Relaxed surfaces of CaAl12O19 (P63/mmc)

Miller indices refer to the conventional cell with roughly a = 5.6 Å, c = 22.1 Å. A slab's termination, or an adsorbate's site, needn't be the most stable one. Unless it was free, the lattice is the bulk crystal's, which may come from another functional.

A (10-10) slab (48 Al, 4 Ca and 76 O atoms), relaxed in r2SCAN with the first 76 atoms held:
128
Lattice="5.5617 0 0 0 21.8186 0 0 0 26.2588" pbc="T T F"
Al 2.781 0 10.721
O 2.781 3.276 10.721
Al 2.781 5.455 10.721
O 2.781 7.634 10.721
Al 2.781 10.909 10.721
O 0 14.169 10.689
O 2.781 14.185 10.721
Al 2.781 16.364 10.721
O 2.781 18.543 10.721
O 0 18.559 10.689
O 0 3.26 10.753
O 0 7.649 10.753
Al 1.377 2.389 11.532
Al 4.185 2.389 11.532
Al 1.377 8.52 11.532
Al 4.185 8.52 11.532
O 1.488 12.051 11.468
O 4.074 12.051 11.468
O 1.488 20.677 11.468
O 4.074 20.677 11.468
O 1.266 16.364 11.596
O 4.296 16.364 11.596
O 2.781 1.142 12.214
O 2.781 9.767 12.214
O 0 1.191 12.327
Ca 0 5.455 12.327
O 0 9.718 12.327
Al 0 11.526 12.327
Al 2.781 13.298 12.342
Al 0 15.08 12.327
Al 0 17.648 12.327
Al 2.781 19.43 12.342
Al 0 21.202 12.327
O 2.781 5.455 12.47
O 1.362 3.26 13.113
O 4.199 3.26 13.113
O 1.362 7.649 13.113
O 4.199 7.649 13.113
O 1.418 14.169 13.146
O 4.143 14.169 13.146
O 1.418 18.559 13.146
O 4.143 18.559 13.146
O 0 16.364 13.788
Al 2.781 0.617 13.932
Al 0 2.389 13.917
Al 2.781 4.171 13.932
Al 2.781 6.738 13.932
Al 0 8.52 13.917
Al 2.781 10.293 13.932
O 2.781 12.101 13.932
Ca 2.781 16.364 13.932
O 2.781 20.627 13.932
O 0 12.051 14.045
O 0 20.677 14.045
O 1.515 5.455 14.663
O 4.047 5.455 14.663
Al 1.404 13.298 14.727
Al 4.158 13.298 14.727
Al 1.404 19.43 14.727
Al 4.158 19.43 14.727
O 1.293 1.142 14.791
O 4.269 1.142 14.791
O 1.293 9.767 14.791
O 4.269 9.767 14.791
Al 0 0 15.538
O 0 3.276 15.538
Al 0 5.455 15.538
O 0 7.634 15.538
Al 0 10.909 15.538
O 0 14.185 15.538
O 2.781 14.169 15.505
Al 0 16.364 15.538
O 0 18.543 15.538
O 2.781 18.559 15.505
O 2.781 3.26 15.57
O 2.781 7.649 15.57
Ca 3.109 5.432 7.667
O 5.537 5.499 7.716
O 1.916 3.466 8.204
O 2.003 7.469 8.175
O 4.786 2.473 8.327
O 4.866 8.467 8.327
Al 0.387 6.842 8.894
Al 0.293 4.147 8.953
Al 5.491 0.904 9.125
Al 3.059 2.515 9.08
Al 3.14 8.392 9.077
Al 5.511 10.048 9.134
O 5.543 12.009 9.168
O 5.54 20.726 9.169
O 2.778 12.219 9.285
O 2.776 20.511 9.285
O 4.152 5.385 9.711
O 1.516 1.161 9.895
O 1.223 5.482 9.944
O 1.511 9.761 9.922
Al 1.322 13.072 9.975
Al 4.226 13.084 9.981
Al 4.227 19.649 9.979
Al 1.318 19.662 9.971
O 4.025 1.101 10.095
O 4.026 9.809 10.081
O 1.245 12.01 16.178
O 1.244 20.717 16.164
Al 1.446 2.169 16.28
Al 4.099 2.157 16.287
Al 1.445 8.735 16.278
Al 4.103 8.746 16.284
O 4.292 12.057 16.336
O 4.004 16.337 16.315
O 4.297 20.657 16.364
O 1.372 16.433 16.548
O 5.557 1.308 16.973
O 5.558 9.599 16.974
O 2.759 1.093 17.09
O 2.762 9.81 17.091
Al 2.73 11.771 17.124
Al 2.71 20.915 17.134
Al 0.359 13.427 17.182
Al 0.279 19.304 17.178
Al 3.074 17.672 17.306
Al 3.168 14.977 17.365
O 2.086 13.352 17.932
O 2.005 19.346 17.931
O 4.784 14.35 18.083
O 4.697 18.353 18.055
O 2.756 16.32 18.543
Ca 0.328 16.386 18.592

A (10-10) slab with F added as an adsorbate (48 Al, 4 Ca, 1 F and 76 O atoms, net moment 1 μB), relaxed in r2SCAN with the first 90 atoms held:
129
Lattice="5.5617 0 0 0 21.8186 0 0 0 26.2588" pbc="T T F"
Ca 3.109 5.432 6.417
O 5.537 5.499 6.466
O 2.003 7.469 6.925
O 1.916 3.466 6.954
O 4.786 2.473 7.077
O 4.866 8.467 7.077
Al 0.387 6.842 7.644
Al 0.293 4.147 7.703
Al 3.059 2.515 7.83
Al 3.14 8.392 7.827
Al 5.491 0.904 7.875
Al 5.511 10.048 7.884
O 5.543 12.009 7.918
O 5.54 20.726 7.919
O 2.778 12.219 8.035
O 2.776 20.511 8.035
O 4.152 5.385 8.461
O 1.516 1.161 8.645
O 1.223 5.482 8.694
O 1.511 9.761 8.672
Al 1.322 13.072 8.725
Al 4.226 13.084 8.731
Al 4.227 19.649 8.729
Al 1.318 19.662 8.721
O 4.025 1.101 8.845
O 4.026 9.809 8.831
O 0 14.169 9.439
O 0 18.559 9.439
Al 2.781 0 9.471
O 0 3.26 9.503
O 2.781 3.276 9.471
Al 2.781 5.455 9.471
O 0 7.649 9.503
O 2.781 7.634 9.471
Al 2.781 10.909 9.471
O 2.781 14.185 9.471
Al 2.781 16.364 9.471
O 2.781 18.543 9.471
O 1.488 12.051 10.218
O 4.074 12.051 10.218
O 1.488 20.677 10.218
O 4.074 20.677 10.218
Al 1.377 2.389 10.282
Al 4.185 2.389 10.282
Al 1.377 8.52 10.282
Al 4.185 8.52 10.282
O 1.266 16.364 10.346
O 4.296 16.364 10.346
O 2.781 1.142 10.964
O 2.781 9.767 10.964
O 0 1.191 11.077
Ca 0 5.455 11.077
O 0 9.718 11.077
Al 0 11.526 11.077
Al 2.781 13.298 11.092
Al 0 15.08 11.077
Al 0 17.648 11.077
Al 2.781 19.43 11.092
Al 0 21.202 11.077
O 2.781 5.455 11.22
O 1.362 3.26 11.863
O 4.199 3.26 11.863
O 1.362 7.649 11.863
O 4.199 7.649 11.863
O 1.418 14.169 11.896
O 4.143 14.169 11.896
O 1.418 18.559 11.896
O 4.143 18.559 11.896
O 0 16.364 12.538
Al 2.781 0.617 12.682
Al 0 2.389 12.667
Al 2.781 4.171 12.682
Al 2.781 6.738 12.682
Al 0 8.52 12.667
Al 2.781 10.293 12.682
O 2.781 12.101 12.682
Ca 2.781 16.364 12.682
O 2.781 20.627 12.682
O 0 12.051 12.795
O 0 20.677 12.795
O 1.515 5.455 13.413
O 4.047 5.455 13.413
O 1.293 1.142 13.541
O 4.269 1.142 13.541
O 1.293 9.767 13.541
O 4.269 9.767 13.541
Al 1.404 13.298 13.477
Al 4.158 13.298 13.477
Al 1.404 19.43 13.477
Al 4.158 19.43 13.477
O 0.023 18.488 14.248
O 2.805 18.52 14.23
Al 5.561 5.339 14.332
O 2.805 14.208 14.266
O 0.076 14.253 14.297
Al 5.533 16.417 14.287
O 5.553 3.263 14.365
O 5.556 7.674 14.364
Al 5.513 10.895 14.36
Al 5.508 21.816 14.359
O 2.774 7.731 14.514
O 2.77 3.165 14.556
O 1.233 12.04 14.922
O 1.209 20.664 14.919
Al 1.416 2.143 15.096
Al 4.12 2.159 15.106
Al 1.407 8.731 15.078
Al 4.139 8.715 15.088
O 4.294 12.146 15.11
O 3.999 16.319 15.119
O 4.282 20.567 15.132
O 1.345 16.629 15.377
O 5.539 1.224 15.758
O 5.545 9.689 15.764
O 2.746 0.949 15.88
O 2.76 9.905 15.88
Al 2.717 11.718 15.879
Al 0.342 13.39 15.923
Al 0.212 19.283 15.91
Al 2.676 20.924 15.894
F 5.56 5.427 16.013
Al 2.975 17.707 15.961
Al 3.19 14.835 16.055
O 2.09 13.357 16.67
O 1.949 19.262 16.658
O 4.786 14.354 16.846
O 4.608 18.314 16.784
O 2.572 16.21 17.185
Ca 0.159 16.399 17.352

A (10-10) slab with F added as an adsorbate (48 Al, 4 Ca, 1 F and 76 O atoms, net moment 0.9 μB), relaxed in r2SCAN with the first 90 atoms held:
129
Lattice="5.5617 0 0 0 21.8186 0 0 0 26.2588" pbc="T T F"
Ca 3.109 5.432 6.417
O 5.537 5.499 6.466
O 2.003 7.469 6.925
O 1.916 3.466 6.954
O 4.786 2.473 7.077
O 4.866 8.467 7.077
Al 0.387 6.842 7.644
Al 0.293 4.147 7.703
Al 3.059 2.515 7.83
Al 3.14 8.392 7.827
Al 5.491 0.904 7.875
Al 5.511 10.048 7.884
O 5.543 12.009 7.918
O 5.54 20.726 7.919
O 2.778 12.219 8.035
O 2.776 20.511 8.035
O 4.152 5.385 8.461
O 1.516 1.161 8.645
O 1.223 5.482 8.694
O 1.511 9.761 8.672
Al 1.322 13.072 8.725
Al 4.226 13.084 8.731
Al 4.227 19.649 8.729
Al 1.318 19.662 8.721
O 4.025 1.101 8.845
O 4.026 9.809 8.831
O 0 14.169 9.439
O 0 18.559 9.439
Al 2.781 0 9.471
O 0 3.26 9.503
O 2.781 3.276 9.471
Al 2.781 5.455 9.471
O 0 7.649 9.503
O 2.781 7.634 9.471
Al 2.781 10.909 9.471
O 2.781 14.185 9.471
Al 2.781 16.364 9.471
O 2.781 18.543 9.471
O 1.488 12.051 10.218
O 4.074 12.051 10.218
O 1.488 20.677 10.218
O 4.074 20.677 10.218
Al 1.377 2.389 10.282
Al 4.185 2.389 10.282
Al 1.377 8.52 10.282
Al 4.185 8.52 10.282
O 1.266 16.364 10.346
O 4.296 16.364 10.346
O 2.781 1.142 10.964
O 2.781 9.767 10.964
O 0 1.191 11.077
Ca 0 5.455 11.077
O 0 9.718 11.077
Al 0 11.526 11.077
Al 2.781 13.298 11.092
Al 0 15.08 11.077
Al 0 17.648 11.077
Al 2.781 19.43 11.092
Al 0 21.202 11.077
O 2.781 5.455 11.22
O 1.362 3.26 11.863
O 4.199 3.26 11.863
O 1.362 7.649 11.863
O 4.199 7.649 11.863
O 1.418 14.169 11.896
O 4.143 14.169 11.896
O 1.418 18.559 11.896
O 4.143 18.559 11.896
O 0 16.364 12.538
Al 2.781 0.617 12.682
Al 0 2.389 12.667
Al 2.781 4.171 12.682
Al 2.781 6.738 12.682
Al 0 8.52 12.667
Al 2.781 10.293 12.682
O 2.781 12.101 12.682
Ca 2.781 16.364 12.682
O 2.781 20.627 12.682
O 0 12.051 12.795
O 0 20.677 12.795
O 1.515 5.455 13.413
O 4.047 5.455 13.413
O 1.293 1.142 13.541
O 4.269 1.142 13.541
O 1.293 9.767 13.541
O 4.269 9.767 13.541
Al 1.404 13.298 13.477
Al 4.158 13.298 13.477
Al 1.404 19.43 13.477
Al 4.158 19.43 13.477
Al 0 5.763 14.123
O 2.805 18.511 14.224
O 2.803 14.219 14.261
O 0.077 14.277 14.303
Al 5.53 16.345 14.29
O 0.026 18.487 14.252
O 5.553 3.242 14.432
O 0.04 7.558 14.37
O 2.783 7.758 14.435
Al 5.482 10.858 14.357
Al 5.507 21.811 14.36
O 2.77 3.166 14.556
O 1.217 12.039 14.912
O 1.211 20.66 14.917
Al 1.407 2.138 15.094
Al 4.129 2.154 15.104
Al 1.491 8.795 15.088
O 4.297 12.17 15.13
O 4.001 16.315 15.143
O 4.276 20.56 15.129
Al 4.151 8.558 15.385
O 1.336 16.647 15.4
O 0.029 9.665 15.725
O 5.538 1.187 15.77
O 2.745 0.951 15.883
O 2.767 9.931 15.901
Al 2.701 11.716 15.878
Al 0.303 13.355 15.922
Al 2.975 17.73 15.948
Al 0.207 19.279 15.905
Al 2.673 20.932 15.893
Al 3.169 14.808 16.045
F 4.218 7.513 16.726
O 2.064 13.361 16.664
O 1.946 19.258 16.655
O 4.762 14.349 16.847
O 4.594 18.32 16.789
O 2.503 16.198 17.15
Ca 0.102 16.395 17.351

A (10-10) slab (48 Al, 4 Ca and 76 O atoms), relaxed in r2SCAN with the first 90 atoms held:
128
Lattice="5.5617 0 0 0 21.8186 0 0 0 26.2588" pbc="T T F"
Ca 3.109 5.432 6.417
O 5.537 5.499 6.466
O 2.003 7.469 6.925
O 1.916 3.466 6.954
O 4.786 2.473 7.077
O 4.866 8.467 7.077
Al 0.387 6.842 7.644
Al 0.293 4.147 7.703
Al 3.059 2.515 7.83
Al 3.14 8.392 7.827
Al 5.491 0.904 7.875
Al 5.511 10.048 7.884
O 5.543 12.009 7.918
O 5.54 20.726 7.919
O 2.778 12.219 8.035
O 2.776 20.511 8.035
O 4.152 5.385 8.461
O 1.516 1.161 8.645
O 1.223 5.482 8.694
O 1.511 9.761 8.672
Al 1.322 13.072 8.725
Al 4.226 13.084 8.731
Al 4.227 19.649 8.729
Al 1.318 19.662 8.721
O 4.025 1.101 8.845
O 4.026 9.809 8.831
O 0 14.169 9.439
O 0 18.559 9.439
Al 2.781 0 9.471
O 0 3.26 9.503
O 2.781 3.276 9.471
Al 2.781 5.455 9.471
O 0 7.649 9.503
O 2.781 7.634 9.471
Al 2.781 10.909 9.471
O 2.781 14.185 9.471
Al 2.781 16.364 9.471
O 2.781 18.543 9.471
O 1.488 12.051 10.218
O 4.074 12.051 10.218
O 1.488 20.677 10.218
O 4.074 20.677 10.218
Al 1.377 2.389 10.282
Al 4.185 2.389 10.282
Al 1.377 8.52 10.282
Al 4.185 8.52 10.282
O 1.266 16.364 10.346
O 4.296 16.364 10.346
O 2.781 1.142 10.964
O 2.781 9.767 10.964
O 0 1.191 11.077
Ca 0 5.455 11.077
O 0 9.718 11.077
Al 0 11.526 11.077
Al 2.781 13.298 11.092
Al 0 15.08 11.077
Al 0 17.648 11.077
Al 2.781 19.43 11.092
Al 0 21.202 11.077
O 2.781 5.455 11.22
O 1.362 3.26 11.863
O 4.199 3.26 11.863
O 1.362 7.649 11.863
O 4.199 7.649 11.863
O 1.418 14.169 11.896
O 4.143 14.169 11.896
O 1.418 18.559 11.896
O 4.143 18.559 11.896
O 0 16.364 12.538
Al 2.781 0.617 12.682
Al 0 2.389 12.667
Al 2.781 4.171 12.682
Al 2.781 6.738 12.682
Al 0 8.52 12.667
Al 2.781 10.293 12.682
O 2.781 12.101 12.682
Ca 2.781 16.364 12.682
O 2.781 20.627 12.682
O 0 12.051 12.795
O 0 20.677 12.795
O 1.515 5.455 13.413
O 4.047 5.455 13.413
O 1.293 1.142 13.541
O 4.269 1.142 13.541
O 1.293 9.767 13.541
O 4.269 9.767 13.541
Al 1.404 13.298 13.477
Al 4.158 13.298 13.477
Al 1.404 19.43 13.477
Al 4.158 19.43 13.477
Al 0 5.215 14.129
O 2.788 18.49 14.208
O 5.551 18.482 14.19
O 0.092 14.221 14.315
O 2.8 14.18 14.294
Al 5.513 16.519 14.292
O 5.561 3.372 14.447
O 5.555 7.599 14.435
Al 5.504 10.92 14.362
Al 5.486 21.713 14.402
O 2.773 7.712 14.519
O 2.766 3.161 14.605
O 1.242 12.016 14.954
O 1.191 20.573 14.988
O 4.156 20.644 14.97
Al 4.053 2.046 15.136
Al 1.431 2.068 15.12
Al 4.125 8.737 15.091
Al 1.418 8.752 15.082
O 4.267 12.09 15.057
O 3.967 16.289 15.068
O 1.176 16.845 15.52
O 5.526 1.231 15.752
O 5.545 9.671 15.757
O 2.721 0.941 15.915
O 2.763 9.87 15.893
Al 2.746 11.718 15.883
Al 0.487 13.428 15.931
Al 0.639 18.672 15.902
Al 2.689 20.824 15.883
Al 3.319 14.852 16.162
Al 3.218 17.611 16.172
O 2.191 13.319 16.706
O 2.22 19.17 16.704
O 4.919 14.301 16.886
O 4.839 18.194 16.876
O 2.797 16.163 17.296
Ca 0.43 16.242 17.556

A (10-10) slab (48 Al, 4 Ca and 76 O atoms), relaxed in HSE06+D4 with the first 90 atoms held:
128
Lattice="5.5617 0 0 0 21.8186 0 0 0 26.2588" pbc="T T F"
Ca 3.109 5.432 6.417
O 5.537 5.499 6.466
O 2.003 7.469 6.925
O 1.916 3.466 6.954
O 4.786 2.473 7.077
O 4.866 8.467 7.077
Al 0.387 6.842 7.644
Al 0.293 4.147 7.703
Al 3.059 2.515 7.83
Al 3.14 8.392 7.827
Al 5.491 0.904 7.875
Al 5.511 10.048 7.884
O 5.543 12.009 7.918
O 5.54 20.726 7.919
O 2.778 12.219 8.035
O 2.776 20.511 8.035
O 4.152 5.385 8.461
O 1.516 1.161 8.645
O 1.223 5.482 8.694
O 1.511 9.761 8.672
Al 1.322 13.072 8.725
Al 4.226 13.084 8.731
Al 4.227 19.649 8.729
Al 1.318 19.662 8.721
O 4.025 1.101 8.845
O 4.026 9.809 8.831
O 0 14.169 9.439
O 0 18.559 9.439
Al 2.781 0 9.471
O 0 3.26 9.503
O 2.781 3.276 9.471
Al 2.781 5.455 9.471
O 0 7.649 9.503
O 2.781 7.634 9.471
Al 2.781 10.909 9.471
O 2.781 14.185 9.471
Al 2.781 16.364 9.471
O 2.781 18.543 9.471
O 1.488 12.051 10.218
O 4.074 12.051 10.218
O 1.488 20.677 10.218
O 4.074 20.677 10.218
Al 1.377 2.389 10.282
Al 4.185 2.389 10.282
Al 1.377 8.52 10.282
Al 4.185 8.52 10.282
O 1.266 16.364 10.346
O 4.296 16.364 10.346
O 2.781 1.142 10.964
O 2.781 9.767 10.964
O 0 1.191 11.077
Ca 0 5.455 11.077
O 0 9.718 11.077
Al 0 11.526 11.077
Al 2.781 13.298 11.092
Al 0 15.08 11.077
Al 0 17.648 11.077
Al 2.781 19.43 11.092
Al 0 21.202 11.077
O 2.781 5.455 11.22
O 1.362 3.26 11.863
O 4.199 3.26 11.863
O 1.362 7.649 11.863
O 4.199 7.649 11.863
O 1.418 14.169 11.896
O 4.143 14.169 11.896
O 1.418 18.559 11.896
O 4.143 18.559 11.896
O 0 16.364 12.538
Al 2.781 0.617 12.682
Al 0 2.389 12.667
Al 2.781 4.171 12.682
Al 2.781 6.738 12.682
Al 0 8.52 12.667
Al 2.781 10.293 12.682
O 2.781 12.101 12.682
Ca 2.781 16.364 12.682
O 2.781 20.627 12.682
O 0 12.051 12.795
O 0 20.677 12.795
O 1.515 5.455 13.413
O 4.047 5.455 13.413
O 1.293 1.142 13.541
O 4.269 1.142 13.541
O 1.293 9.767 13.541
O 4.269 9.767 13.541
Al 1.404 13.298 13.477
Al 4.158 13.298 13.477
Al 1.404 19.43 13.477
Al 4.158 19.43 13.477
Al 0 5.178 14.106
O 2.788 18.494 14.206
O 5.55 18.486 14.175
Al 5.503 10.92 14.348
O 0.09 14.214 14.301
O 2.8 14.177 14.288
Al 5.506 16.536 14.273
O 0.003 3.36 14.428
O 5.555 7.621 14.418
Al 5.486 21.709 14.387
O 2.773 7.718 14.507
O 2.767 3.15 14.606
O 1.239 12.016 14.935
O 4.27 12.094 15.046
O 3.956 16.29 15.019
O 1.186 20.569 14.974
O 4.16 20.64 14.957
Al 4.045 2.025 15.127
Al 1.432 2.056 15.108
Al 4.126 8.744 15.073
Al 1.416 8.759 15.065
O 1.172 16.847 15.483
O 5.524 1.229 15.739
O 5.544 9.678 15.745
O 2.717 0.924 15.898
O 2.763 9.879 15.871
Al 2.743 11.721 15.854
Al 0.476 13.419 15.908
Al 0.64 18.668 15.879
Al 2.688 20.81 15.856
Al 3.315 14.847 16.117
Al 3.218 17.61 16.127
O 2.179 13.315 16.679
O 2.217 19.166 16.677
O 4.837 18.182 16.837
O 4.913 14.305 16.851
O 2.789 16.16 17.239
Ca 0.443 16.229 17.502

A (10-10) slab with F added as an adsorbate (48 Al, 4 Ca, 1 F and 76 O atoms, net moment 1 μB), relaxed in HSE06+D4 with the first 90 atoms held:
129
Lattice="5.5617 0 0 0 21.8186 0 0 0 26.2588" pbc="T T F"
Ca 3.109 5.432 6.417
O 5.537 5.499 6.466
O 2.003 7.469 6.925
O 1.916 3.466 6.954
O 4.786 2.473 7.077
O 4.866 8.467 7.077
Al 0.387 6.842 7.644
Al 0.293 4.147 7.703
Al 3.059 2.515 7.83
Al 3.14 8.392 7.827
Al 5.491 0.904 7.875
Al 5.511 10.048 7.884
O 5.543 12.009 7.918
O 5.54 20.726 7.919
O 2.778 12.219 8.035
O 2.776 20.511 8.035
O 4.152 5.385 8.461
O 1.516 1.161 8.645
O 1.223 5.482 8.694
O 1.511 9.761 8.672
Al 1.322 13.072 8.725
Al 4.226 13.084 8.731
Al 4.227 19.649 8.729
Al 1.318 19.662 8.721
O 4.025 1.101 8.845
O 4.026 9.809 8.831
O 0 14.169 9.439
O 0 18.559 9.439
Al 2.781 0 9.471
O 0 3.26 9.503
O 2.781 3.276 9.471
Al 2.781 5.455 9.471
O 0 7.649 9.503
O 2.781 7.634 9.471
Al 2.781 10.909 9.471
O 2.781 14.185 9.471
Al 2.781 16.364 9.471
O 2.781 18.543 9.471
O 1.488 12.051 10.218
O 4.074 12.051 10.218
O 1.488 20.677 10.218
O 4.074 20.677 10.218
Al 1.377 2.389 10.282
Al 4.185 2.389 10.282
Al 1.377 8.52 10.282
Al 4.185 8.52 10.282
O 1.266 16.364 10.346
O 4.296 16.364 10.346
O 2.781 1.142 10.964
O 2.781 9.767 10.964
O 0 1.191 11.077
Ca 0 5.455 11.077
O 0 9.718 11.077
Al 0 11.526 11.077
Al 2.781 13.298 11.092
Al 0 15.08 11.077
Al 0 17.648 11.077
Al 2.781 19.43 11.092
Al 0 21.202 11.077
O 2.781 5.455 11.22
O 1.362 3.26 11.863
O 4.199 3.26 11.863
O 1.362 7.649 11.863
O 4.199 7.649 11.863
O 1.418 14.169 11.896
O 4.143 14.169 11.896
O 1.418 18.559 11.896
O 4.143 18.559 11.896
O 0 16.364 12.538
Al 2.781 0.617 12.682
Al 0 2.389 12.667
Al 2.781 4.171 12.682
Al 2.781 6.738 12.682
Al 0 8.52 12.667
Al 2.781 10.293 12.682
O 2.781 12.101 12.682
Ca 2.781 16.364 12.682
O 2.781 20.627 12.682
O 0 12.051 12.795
O 0 20.677 12.795
O 1.515 5.455 13.413
O 4.047 5.455 13.413
O 1.293 1.142 13.541
O 4.269 1.142 13.541
O 1.293 9.767 13.541
O 4.269 9.767 13.541
Al 1.404 13.298 13.477
Al 4.158 13.298 13.477
Al 1.404 19.43 13.477
Al 4.158 19.43 13.477
O 2.806 14.22 14.249
O 0.027 18.472 14.244
O 2.805 18.509 14.212
Al 5.512 0.003 14.337
Al 0 5.347 14.305
Al 5.516 10.89 14.338
O 0.076 14.264 14.293
Al 5.537 16.422 14.277
O 5.553 3.24 14.364
O 5.556 7.695 14.364
O 2.774 7.748 14.525
O 2.77 3.148 14.568
O 1.225 12.048 14.904
O 1.2 20.653 14.906
Al 1.411 2.139 15.084
Al 4.128 2.157 15.09
Al 1.404 8.739 15.067
Al 4.142 8.723 15.075
O 4.298 12.169 15.104
O 4.014 16.323 15.136
O 4.284 20.545 15.119
O 1.363 16.615 15.383
O 5.538 1.205 15.747
O 5.544 9.706 15.752
O 2.744 0.923 15.866
O 2.759 9.931 15.866
Al 2.71 11.722 15.851
Al 0.31 13.377 15.899
Al 2.97 17.746 15.917
Al 0.194 19.297 15.886
Al 2.673 20.93 15.861
F 5.56 5.42 15.987
Al 3.172 14.809 16
O 2.068 13.365 16.637
O 1.938 19.248 16.624
O 4.753 14.349 16.823
O 4.589 18.324 16.763
O 2.482 16.198 17.117
Ca 0.082 16.399 17.294
